Relaxed point defects in ZnBe2P3Na3 (P-62m)

Each is one defect in a periodic cell, named by the atoms that it adds and removes. Nearby atoms may have rearranged, and its site needn't be the most stable one. Unless it was free, the lattice is the bulk crystal's, which may come from another functional.

Zn in place of one P atom (Be12Na18P17Zn7, charge +1, atomic moments summing to 0.9 μB), loosely relaxed in r2SCAN:
54
Lattice="3.2653 -5.6557 8.9694 -6.5307 0 8.9694 -3.2653 -5.6557 -8.9694" pbc="T T T"
Zn -3.25 -5.674 -4.521
Na -2.164 -7.59 -2.283
Na -5.362 -5.633 -2.305
Na -2.171 -3.749 -2.276
Zn -7.514 -5.607 -0.088
P -4.426 -7.647 -0.004
Be -0.017 -7.528 0.004
Zn -3.265 -5.654 -0.003
P -0.971 -5.661 -0.034
Be -0.028 -3.783 -0.023
P -4.379 -3.642 -0.035
P -1.17 -2.017 -0.007
P -1.164 -9.299 0.055
Na -5.425 -5.679 2.246
Na -2.168 -7.58 2.283
Na -2.165 -3.737 2.262
Be -6.526 -7.546 4.438
P -7.484 -5.659 4.375
Be -6.53 -3.776 4.441
Be -3.259 -9.432 4.515
P -1.134 -9.338 4.486
P -4.41 -7.659 4.489
Be 0.005 -7.544 4.478
Zn -3.256 -5.67 4.475
P -0.957 -5.664 4.464
Be 0.003 -3.78 4.472
P -4.405 -3.684 4.458
P -1.142 -2.008 4.483
Be -3.257 -1.895 4.503
Na -5.464 -9.352 6.692
Na -2.134 -7.533 6.66
Na -5.477 -5.655 6.669
Na 1.023 -5.655 6.665
Na -2.186 -3.743 6.707
Na -5.481 -1.973 6.676
Be -3.148 -9.246 8.836
Zn 3.121 -5.668 8.816
P -4.438 -3.701 8.926
P -4.44 -7.645 9.024
Be 0.009 -7.526 8.974
Zn -3.252 -5.669 8.973
P -0.958 -5.65 8.976
Be -0.017 -3.774 8.973
Be -3.209 -2.06 9.148
Na -5.501 -9.341 11.25
Na -2.157 -7.567 11.227
Na -5.464 -5.653 11.228
Na 1.059 -5.655 11.241
Na -5.447 -1.954 11.208
Na -2.139 -3.797 11.283
P -4.402 -3.684 13.448
P -4.414 -7.661 13.457
Zn -3.253 -5.677 13.48
P -0.947 -5.668 13.531

Zn in place of one P atom (Be12Na18P17Zn7, charge -1), relaxed in r2SCAN:
54
Lattice="3.2653 -5.6557 8.9694 -6.5307 0 8.9694 -3.2653 -5.6557 -8.9694" pbc="T T T"
Zn -3.22 -5.721 -4.486
Na -2.155 -7.564 -2.266
Na -5.439 -5.596 -2.25
Na -2.168 -3.738 -2.231
Zn -7.596 -5.447 -0.074
Be -3.334 -9.35 -0.003
P -1.219 -9.285 0.008
P -4.45 -7.535 0.002
Be -0.046 -7.516 -0.004
Zn -3.254 -5.576 0
P -0.975 -5.625 -0.004
Be -0.098 -3.72 0.011
P -4.346 -3.576 -0.021
P -1.253 -1.974 0.026
Na -5.457 -5.596 2.203
Na -2.171 -3.742 2.24
Na -2.168 -7.557 2.256
Be -3.227 -9.497 4.472
P -1.099 -9.391 4.478
P -4.372 -7.735 4.469
Be -6.491 -7.6 4.477
Be 0.038 -7.591 4.48
P -7.441 -5.744 4.515
Zn -3.232 -5.726 4.468
P -0.917 -5.722 4.482
Be -6.503 -3.837 4.471
Be 0.036 -3.828 4.473
P -4.375 -3.739 4.483
P -1.105 -2.066 4.503
Be -3.222 -1.943 4.459
Na -5.46 -9.413 6.699
Na -2.17 -7.595 6.683
Na -5.486 -5.648 6.713
Na 1.097 -5.645 6.728
Na -2.17 -3.76 6.691
Na -5.49 -1.89 6.715
Be -3.111 -9.296 8.914
Zn 3.169 -5.677 8.93
P -4.463 -7.644 8.977
Be -0.034 -7.445 8.973
Zn -3.322 -5.626 8.954
P -1.029 -5.563 8.952
P -4.509 -3.616 8.954
Be -3.219 -2.01 8.979
Na -5.466 -9.426 11.212
Na -2.169 -7.594 11.211
Na -5.482 -5.65 11.221
Na 1.102 -5.644 11.175
Na -2.157 -3.786 11.238
Na -5.496 -1.884 11.191
P -0.897 -5.744 13.368
P -4.364 -3.746 13.424
P -4.378 -7.726 13.453
Zn -3.213 -5.731 13.455

One interstitial Be atom (Be33Na48P48Zn16, charge +2), relaxed in r2SCAN:
145
Lattice="9.796 5.6557 -8.9694 -9.796 -5.6557 -8.9694 -6.5307 11.3115 -8.9694" pbc="T T T"
Na -5.414 9.389 -24.682
Be -6.555 7.532 -22.423
P -4.427 7.64 -22.423
P -7.715 9.325 -22.426
Be -9.81 9.384 -22.426
Be -3.263 9.396 -22.427
Zn -6.525 11.287 -22.428
P -4.225 11.285 -22.427
Be -3.274 13.172 -22.427
Na -2.177 3.726 -20.192
Na -5.475 5.653 -20.193
Na -8.699 7.551 -20.168
Na -2.175 7.565 -20.168
Na -5.416 9.399 -20.172
Na -2.208 11.303 -20.175
Be -3.259 1.882 -17.983
P -1.148 1.981 -17.956
P -4.406 3.677 -17.997
Be -6.536 3.779 -17.987
Zn -9.802 5.649 -17.955
P -7.501 5.655 -17.961
Zn -3.26 5.665 -17.956
Be -6.538 7.538 -17.957
Be -3.269 13.179 -17.954
P -1.152 13.296 -17.956
Be -0.007 3.758 -17.939
P -14.025 5.646 -17.94
P -0.963 5.649 -17.927
Be -13.065 7.523 -17.93
Be -0.006 7.534 -17.931
P -10.949 7.64 -17.929
P -4.419 7.649 -17.941
P -7.684 9.313 -17.946
P -1.151 9.313 -17.947
Be -9.8 9.416 -17.935
Be -3.268 9.42 -17.943
Zn -6.527 11.299 -17.933
P -4.229 11.302 -17.943
Zn -0.005 11.306 -17.931
P 2.113 14.968 -17.94
Be -0.002 15.07 -17.949
Na -5.447 1.886 -16.111
Na -2.167 -0.011 -15.769
Na -2.108 3.746 -15.764
Na -8.722 3.766 -15.769
Na -5.49 5.713 -15.774
Na 1.12 1.892 -15.713
Na -12.002 5.645 -15.711
Na 1.06 5.647 -15.697
Na -8.719 7.569 -15.72
Na -2.152 7.584 -15.732
Na -5.436 9.392 -15.713
Na 1.097 9.4 -15.69
Na -2.213 11.286 -15.714
Na 4.325 11.318 -15.688
Na 1.107 13.203 -15.713
Zn -6.607 -0.149 -13.457
P -10.752 -0.017 -13.457
P -4.271 0.048 -13.455
Be -9.825 1.848 -13.456
Be -5.453 1.848 -13.457
Be -3.211 1.891 -13.456
P -7.606 1.971 -13.457
P -1.143 1.971 -13.455
P -10.92 3.628 -13.458
P 2.107 3.639 -13.458
P -4.41 3.655 -13.458
Be 0.002 3.747 -13.456
Be -6.538 3.809 -13.46
Zn -9.802 5.633 -13.459
P -7.5 5.638 -13.458
P -0.954 5.63 -13.456
Zn 3.254 5.639 -13.461
Zn -3.216 5.727 -13.456
Be -6.548 7.523 -13.458
Be -0.005 7.537 -13.458
P -10.95 7.622 -13.457
P -4.438 7.634 -13.456
P 2.108 7.637 -13.459
P -7.686 9.295 -13.459
P -1.159 9.308 -13.458
P 5.379 9.308 -13.458
Be -9.805 9.403 -13.459
Be -3.268 9.407 -13.457
Be 3.258 9.419 -13.457
Zn -6.539 11.289 -13.459
P -4.237 11.283 -13.456
Zn -0.008 11.305 -13.456
P 2.289 11.307 -13.455
Zn 6.521 11.304 -13.456
Be -3.273 13.151 -13.456
P -1.169 13.305 -13.456
Na -8.721 -3.783 -11.192
Na 1.123 1.889 -11.201
Na 4.369 3.732 -11.231
Na 1.065 5.65 -11.222
Na 7.585 5.64 -11.226
Na 4.366 7.548 -11.239
Na -8.711 7.571 -11.2
Na -2.155 7.582 -11.183
Na -5.436 9.396 -11.201
Na 1.094 9.393 -11.224
Na -2.219 11.282 -11.198
Na -5.462 -1.986 -11.131
Na -8.778 -0.052 -11.135
Na -2.164 -0.009 -11.149
Na -8.709 3.779 -11.149
Na -2.103 3.752 -11.143
Na -5.493 5.708 -11.145
Na -5.444 1.887 -10.802
P -7.689 -2.012 -8.965
P -4.233 -0.009 -8.951
P -1.147 1.981 -8.955
P 2.109 3.645 -8.981
Be -0.006 3.757 -8.973
P -0.963 5.647 -8.985
Zn 3.252 5.63 -9.023
P 5.566 5.646 -8.992
P -7.5 5.656 -8.95
Zn -3.26 5.665 -8.957
Be -6.536 7.538 -8.958
Be -0.007 7.532 -8.984
P -4.418 7.648 -8.97
P 2.111 7.644 -8.998
P -1.151 9.311 -8.969
Be -3.268 9.419 -8.969
Zn -6.527 11.298 -8.979
Zn -6.547 -0.027 -8.923
Be -3.258 1.882 -8.929
P -7.685 1.99 -8.948
P -4.406 3.677 -8.916
Be -6.536 3.78 -8.926
Na 1.083 1.873 -6.757
Na 4.343 3.67 -6.812
Na 1.022 5.598 -6.808
Na -5.436 -1.931 -6.713
Na -2.213 -0.018 -6.721
Na -5.438 1.903 -6.704
Na -2.179 3.726 -6.725
Na -2.171 7.557 -6.744
P -4.239 -0.023 -4.489
Be -3.283 1.864 -4.489
P -1.164 1.968 -4.488
P 2.069 3.584 -4.488
Be -0.037 3.74 -4.488

One interstitial Na atom (Be32Na49P48Zn16, charge +1), relaxed in r2SCAN:
145
Lattice="9.796 5.6557 -8.9694 -9.796 -5.6557 -8.9694 -6.5307 11.3115 -8.9694" pbc="T T T"
Na -5.435 9.422 -24.643
Be -6.536 7.538 -22.412
P -4.419 7.647 -22.412
P -7.682 9.316 -22.416
Be -9.796 9.416 -22.426
Be -3.282 9.426 -22.425
P -4.233 11.314 -22.421
Na -2.17 3.738 -20.177
Na -5.478 5.644 -20.179
Na -2.244 7.528 -20.175
Na -8.694 7.562 -20.176
Na -5.431 9.4 -20.176
Na -2.251 11.349 -20.176
Zn 0.001 0.005 -17.926
Be -3.266 1.883 -17.94
P -1.149 1.995 -17.936
P -4.416 3.661 -17.936
Be -6.535 3.767 -17.933
Be -0.002 3.771 -17.937
P -14.023 5.662 -17.93
Zn -9.796 5.657 -17.94
P -7.495 5.655 -17.938
Zn -3.267 5.652 -17.929
P -0.965 5.656 -17.935
Be -6.536 7.537 -17.94
Be -0.014 7.534 -17.901
P -10.948 7.648 -17.933
P -4.419 7.647 -17.934
P -7.682 9.315 -17.935
P -1.165 9.319 -17.891
Be -9.796 9.416 -17.927
Be -3.283 9.426 -17.923
P -4.233 11.313 -17.928
Zn 0.005 11.311 -17.912
P -1.148 13.301 -17.938
P 2.114 14.978 -17.931
Na -2.198 -0.007 -15.709
Na -11.966 1.908 -15.696
Na -5.402 1.872 -15.744
Na 1.102 1.915 -15.693
Na -8.731 3.737 -15.741
Na -2.151 3.738 -15.708
Na 1.054 5.64 -15.679
Na -12.007 5.665 -15.698
Na -5.462 5.689 -15.741
Na -8.696 7.571 -15.703
Na -2.172 7.565 -15.686
Na -5.43 9.413 -15.7
Na -2.21 11.324 -15.685
Na 1.093 13.23 -15.682
Na 1.061 9.4 -15.64
Na 4.337 11.349 -15.643
Be -6.533 3.77 -13.679
P -10.76 0.001 -13.451
Zn -6.533 0.007 -13.477
P -4.222 -0.009 -13.489
Zn -0.004 0.001 -13.453
Be -9.809 1.879 -13.484
Be -3.258 1.878 -13.486
Be 3.262 1.883 -13.453
P -7.682 2.014 -13.459
P -1.15 1.993 -13.451
P -10.961 3.663 -13.486
P -4.432 3.652 -13.458
Be -0.003 3.769 -13.45
P -7.477 5.649 -13.457
Zn -3.269 5.649 -13.474
Zn -9.79 5.656 -13.475
Be -6.532 7.553 -13.481
P 2.114 7.645 -13.452
P -4.409 7.66 -13.483
P 5.38 9.318 -13.452
Be -3.261 9.437 -13.454
Be 3.261 9.423 -13.455
Zn 6.53 11.308 -13.45
P 2.113 3.66 -13.449
P -0.968 5.654 -13.448
Zn 3.264 5.652 -13.445
Be -0.003 7.537 -13.449
P -10.944 7.646 -13.449
P -7.681 9.322 -13.449
P -1.149 9.319 -13.445
P -4.226 11.319 -13.448
Zn 0.001 11.313 -13.442
P 2.301 11.311 -13.449
P -1.152 13.304 -13.45
Na -8.703 -3.738 -11.207
Na -5.45 -1.967 -11.207
Na -2.14 -0.054 -11.207
Na -8.737 -0.015 -11.214
Na -5.087 1.507 -11.209
Na 1.106 1.911 -11.21
Na -9.225 3.663 -11.205
Na -6.537 3.771 -11.215
Na -2.145 3.752 -11.21
Na 4.366 3.753 -11.21
Na 1.064 5.652 -11.214
Na 7.587 5.666 -11.208
Na -5.283 6.151 -11.201
Na -8.709 7.573 -11.207
Na -2.104 7.586 -11.206
Na 4.363 7.57 -11.209
Na 1.11 9.405 -11.209
Na -5.42 9.485 -11.197
Na -2.206 11.316 -11.206
Be -6.535 -3.766 -8.962
P -7.681 -1.986 -8.967
Zn -0.004 0 -8.955
Be 3.261 1.883 -8.963
P -7.683 2.014 -8.966
P -1.151 1.993 -8.962
P -4.433 3.654 -8.969
P 2.112 3.659 -8.969
Be -0.004 3.769 -8.967
Be 6.526 3.769 -8.968
P -7.477 5.65 -8.963
P -0.967 5.655 -8.969
Zn 3.263 5.651 -8.976
P 5.567 5.655 -8.972
Be -0.002 7.537 -8.968
P 2.114 7.645 -8.971
P -1.149 9.319 -8.965
Be -3.261 9.436 -8.953
Zn -6.536 0.008 -8.945
P -4.225 -0.008 -8.925
Be -3.259 1.879 -8.933
Zn -3.268 5.649 -8.943
Be -6.533 7.554 -8.928
P -4.409 7.66 -8.918
Be -6.534 3.771 -8.746
Na -5.435 -1.917 -6.715
Na -2.196 0.001 -6.709
Na -5.401 1.877 -6.678
Na 1.103 1.913 -6.722
Na -2.147 3.746 -6.713
Na 4.365 3.735 -6.736
Na 1.06 5.645 -6.739
Be -3.269 -1.886 -4.48
P -4.228 0 -4.476
Zn 0.002 0.005 -4.482
Be -3.266 1.885 -4.478
Be 3.262 1.89 -4.483
P -1.148 1.996 -4.478
P 2.115 3.671 -4.482
Be -0.002 3.771 -4.481

One Na vacancy (Be32Na47P48Zn16, charge -1), relaxed in r2SCAN:
143
Lattice="9.796 5.6557 -8.9694 -9.796 -5.6557 -8.9694 -6.5307 11.3115 -8.9694" pbc="T T T"
Na -5.335 9.472 -24.66
Be -6.53 7.546 -22.425
P -4.413 7.658 -22.424
P -7.684 9.32 -22.42
Be -3.255 9.444 -22.399
Zn -6.526 11.312 -22.393
Be -3.254 13.179 -22.401
P -4.234 11.312 -22.343
Na -2.163 3.749 -20.177
Na -5.477 5.665 -20.173
Na -8.705 7.564 -20.172
Na -2.169 7.57 -20.168
Na -5.425 9.408 -20.174
Na -2.203 11.311 -20.167
P -14.029 5.656 -18.008
Be -13.051 7.522 -17.951
P -10.94 7.668 -18.016
Be -3.269 1.887 -17.933
P -1.153 1.993 -17.932
P -4.422 3.665 -17.935
Be -6.544 3.778 -17.925
Be 0.001 3.763 -17.926
Zn -9.843 5.657 -17.921
P -7.517 5.656 -17.914
Zn -3.266 5.655 -17.926
P -0.962 5.655 -17.93
Be -6.544 7.533 -17.923
Be -0.002 7.539 -17.925
P -4.42 7.647 -17.929
P -7.68 9.319 -17.931
P -1.151 9.317 -17.91
Be -3.269 9.424 -17.915
Zn -6.529 11.31 -17.923
P -4.225 11.311 -17.905
Zn 0.002 11.311 -17.917
Be -3.265 13.194 -17.916
P -1.15 13.305 -17.909
P 2.113 14.976 -17.935
Na -2.179 0.002 -15.694
Na 1.199 1.843 -15.688
Na -5.441 1.919 -15.691
Na -11.953 2.023 -15.692
Na -2.154 3.741 -15.693
Na -8.777 3.771 -15.694
Na 1.063 5.635 -15.696
Na -5.495 5.658 -15.695
Na -8.765 7.542 -15.693
Na -2.167 7.564 -15.691
Na -5.439 9.399 -15.691
Na 1.103 9.399 -15.693
Na -2.203 11.313 -15.691
Na 4.331 11.33 -15.691
Na 1.111 13.232 -15.695
Be -3.267 -1.886 -13.459
Zn -13.062 0.01 -13.456
Zn -6.532 0.002 -13.453
P -4.229 0.002 -13.453
Be -3.269 1.887 -13.451
P -7.681 1.995 -13.454
P 2.118 3.656 -13.462
Be -6.544 3.778 -13.459
Be 0.001 3.764 -13.459
Zn 3.266 5.649 -13.463
Zn -9.842 5.656 -13.461
P -7.516 5.656 -13.468
Zn -3.267 5.654 -13.454
P -0.962 5.655 -13.454
Be -6.544 7.533 -13.459
Be -0.001 7.539 -13.459
P -4.42 7.646 -13.45
P 2.116 7.648 -13.454
P -7.68 9.319 -13.454
P -1.152 9.316 -13.471
P 5.379 9.324 -13.453
Be -3.27 9.423 -13.466
Be 3.262 9.426 -13.453
Zn -6.529 11.31 -13.457
P -4.225 11.311 -13.474
Zn 0.001 11.311 -13.468
Be -3.266 13.194 -13.468
P -1.15 13.305 -13.476
P -10.76 -0.005 -13.447
Be -9.801 1.882 -13.422
P -1.153 1.993 -13.449
P -10.941 3.645 -13.369
P -4.423 3.664 -13.45
P -10.94 7.668 -13.368
P 2.304 11.314 -13.449
Na -8.677 -3.752 -11.207
Na -5.429 -1.917 -11.224
Na -8.736 -0.006 -11.203
Na -2.208 0 -11.208
Na -5.438 1.915 -11.205
Na 1.117 1.905 -11.213
Na -2.163 3.748 -11.207
Na 4.367 3.745 -11.198
Na -8.715 3.751 -11.216
Na 1.065 5.645 -11.219
Na -5.479 5.665 -11.211
Na 7.589 5.658 -11.207
Na -8.708 7.564 -11.215
Na -2.162 7.568 -11.218
Na 4.359 7.57 -11.208
Na -5.422 9.405 -11.209
Na 1.084 9.411 -11.197
Na -2.202 11.305 -11.218
P -7.678 -2 -8.953
Be -3.27 -1.882 -8.992
Zn -6.53 -0.008 -8.955
P -4.229 0.008 -8.967
Be -3.269 1.888 -8.965
P -7.68 1.992 -8.964
P -1.15 1.993 -8.963
P -4.415 3.668 -8.962
P 2.116 3.662 -8.965
Be -6.534 3.77 -8.963
Be -0.003 3.767 -8.965
Be 6.53 3.77 -8.958
P -7.491 5.658 -8.966
Zn -3.265 5.665 -8.957
P -0.962 5.65 -8.969
Zn 3.265 5.658 -8.96
P 5.568 5.657 -8.962
Be -6.529 7.546 -8.958
Be -0.004 7.537 -8.994
P 2.116 7.65 -8.962
P -4.412 7.658 -8.952
P -1.144 9.3 -9.045
Be -3.254 9.443 -8.981
Zn -6.525 11.312 -8.994
Na -5.425 -2.024 -6.718
Na -2.215 -0.018 -6.723
Na -5.422 1.904 -6.728
Na 1.1 1.911 -6.722
Na -2.164 3.757 -6.723
Na 4.369 3.754 -6.723
Na 1.05 5.674 -6.722
Be -3.27 -1.882 -4.454
P -4.23 0.008 -4.479
Be -3.27 1.888 -4.481
P -1.15 1.993 -4.48
P 2.115 3.662 -4.481
Be -0.004 3.768 -4.48

One Zn vacancy (Be32Na48P48Zn15, charge -2), relaxed in r2SCAN:
143
Lattice="9.796 5.6557 -8.9694 -9.796 -5.6557 -8.9694 -6.5307 11.3115 -8.9694" pbc="T T T"
Na -5.53 9.574 -24.935
Zn -3.272 5.667 -22.418
Be -6.536 7.552 -22.439
P -4.424 7.663 -22.44
P -7.68 9.326 -22.418
Be -3.278 9.434 -22.439
P -4.237 11.315 -22.417
Na -5.472 5.663 -20.177
Na -8.704 7.577 -20.178
Na -2.169 7.57 -20.176
Na -5.435 9.41 -20.189
Na -2.213 11.325 -20.179
Na -2.153 3.726 -20.126
Be -3.251 1.938 -17.937
P -1.168 2.02 -17.933
P -4.447 3.697 -17.936
Be -6.545 3.79 -17.939
Be -0.062 3.78 -17.937
P -14.001 5.653 -17.94
Zn -9.799 5.668 -17.938
P -7.499 5.674 -17.938
Zn -3.279 5.678 -17.935
P -0.978 5.699 -17.937
Be -13.041 7.497 -17.939
Be -6.539 7.555 -17.936
Be -0.015 7.559 -17.939
P -10.921 7.675 -17.938
P -4.429 7.672 -17.934
P -7.678 9.334 -17.937
P -1.164 9.331 -17.938
Be -3.279 9.438 -17.936
P -4.244 11.317 -17.937
Zn -0.011 11.32 -17.939
P -1.186 13.295 -17.938
Be 0.022 15.039 -17.939
P 2.104 14.952 -17.94
Na -2.011 -0.001 -15.963
Na 1.003 1.741 -15.963
Na -11.998 1.934 -15.722
Na -5.4 1.897 -15.719
Na -8.705 3.745 -15.704
Na -2.15 3.718 -15.741
Na 1.056 5.623 -15.72
Na -12.041 5.662 -15.743
Na -5.474 5.662 -15.698
Na -8.705 7.575 -15.695
Na -2.168 7.572 -15.697
Na -5.439 9.419 -15.679
Na 1.108 9.41 -15.705
Na -2.209 11.326 -15.696
Na 4.321 11.357 -15.723
Na 1.114 13.258 -15.744
Be -3.263 -1.878 -13.468
Zn -6.53 -0.004 -13.455
P -4.224 0.003 -13.473
Zn -0.002 0.003 -13.462
Be -9.802 1.884 -13.455
Be -3.262 1.88 -13.472
Be 3.253 1.884 -13.468
P -7.683 1.996 -13.456
P -10.951 3.665 -13.461
P -4.413 3.665 -13.46
P 2.11 3.659 -13.473
Be -6.532 3.773 -13.455
Be -0.002 3.763 -13.473
Zn -9.802 5.665 -13.454
Zn -3.272 5.667 -13.457
P -0.967 5.655 -13.462
Zn 3.267 5.652 -13.455
Be -0.006 7.54 -13.455
P -10.951 7.659 -13.456
P 2.114 7.652 -13.456
P -7.681 9.327 -13.46
P 5.382 9.321 -13.45
Be 3.264 9.429 -13.455
P -4.237 11.315 -13.46
Zn -0.005 11.321 -13.454
P 2.301 11.316 -13.46
P -1.156 13.314 -13.456
P -10.763 0 -13.448
P -1.149 1.992 -13.448
P -7.496 5.661 -13.447
Be -6.537 7.552 -13.438
P -4.424 7.663 -13.432
P -1.154 9.322 -13.448
Be -3.278 9.435 -13.437
Na -5.459 -1.94 -11.195
Na -8.747 -0.035 -11.189
Na -2.208 -0.004 -11.224
Na -5.423 1.903 -11.219
Na 1.105 1.908 -11.225
Na -2.165 3.749 -11.216
Na -8.693 3.755 -11.205
Na 4.407 3.757 -11.195
Na 1.061 5.646 -11.218
Na -5.48 5.699 -11.188
Na -8.68 7.602 -11.163
Na -2.197 7.593 -11.188
Na 4.402 7.556 -11.19
Na 1.093 9.405 -11.205
Na -2.245 11.317 -11.164
Na -8.798 -3.921 -10.941
Na 7.792 5.657 -10.94
Na -5.532 9.575 -10.948
P -7.687 -1.998 -8.972
Be -3.255 -1.873 -8.969
Zn -6.538 -0.014 -8.973
P -4.228 0.008 -8.971
Zn -0.006 0.01 -8.969
Be -3.27 1.887 -8.971
Be 3.245 1.878 -8.969
P -7.687 1.984 -8.973
P -1.154 2 -8.968
Be -6.539 3.747 -8.972
P -4.416 3.661 -8.971
P 2.107 3.664 -8.973
Be -0.004 3.773 -8.971
P -7.504 5.616 -8.969
Zn -3.272 5.665 -8.971
P -0.963 5.654 -8.97
Zn 3.279 5.653 -8.972
P 5.572 5.658 -8.97
Be -6.59 7.532 -8.97
Be 0.02 7.532 -8.971
P 2.125 7.649 -8.973
P -4.417 7.652 -8.97
P -1.112 9.304 -8.969
Be -3.234 9.468 -8.97
Na -5.463 -1.93 -6.746
Na -2.209 0.006 -6.715
Na -5.422 1.9 -6.732
Na 1.098 1.916 -6.716
Na -2.165 3.75 -6.721
Na 4.4 3.763 -6.746
Na 1.063 5.645 -6.731
Be -3.263 -1.877 -4.472
P -4.223 0.003 -4.464
Zn -0.003 0.004 -4.476
Be -3.262 1.881 -4.464
Be 3.252 1.884 -4.472
P -1.15 1.993 -4.484
P 2.109 3.659 -4.467
Be -0.003 3.763 -4.464
